Relaxed surfaces of Sr3As4O12Br2 (P-3)

Miller indices refer to the conventional cell with roughly a = 4.8 Å, c = 16.1 Å. A slab's termination, or an adsorbate's site, needn't be the most stable one. Unless it was free, the lattice is the bulk crystal's, which may come from another functional.

A (0001) slab (4 As, 2 Br, 12 O and 3 Sr atoms), relaxed in r2SCAN+rVV10:
21
Lattice="4.836 0 0 -2.418 4.1881 0 0 0 29.2029" pbc="T T F"
Br 2.418 1.396 7.691
Sr 0 0 9.129
O -0.907 1.582 10.849
O 1.502 2.612 10.849
O -0.595 4.183 10.849
As 2.418 1.396 11.874
As 0 2.792 11.887
O 2.986 0.002 12.918
O 0.927 1.601 12.918
O 3.341 2.585 12.918
Sr 0 0 14.601
O -0.923 1.604 16.284
O 1.491 2.587 16.284
O -0.568 4.186 16.284
As 2.418 1.396 17.316
As 0 2.792 17.329
O 3.013 0.005 18.354
O 0.916 1.576 18.354
O 3.325 2.606 18.354
Sr 0 0 20.073
Br 0 2.792 21.512
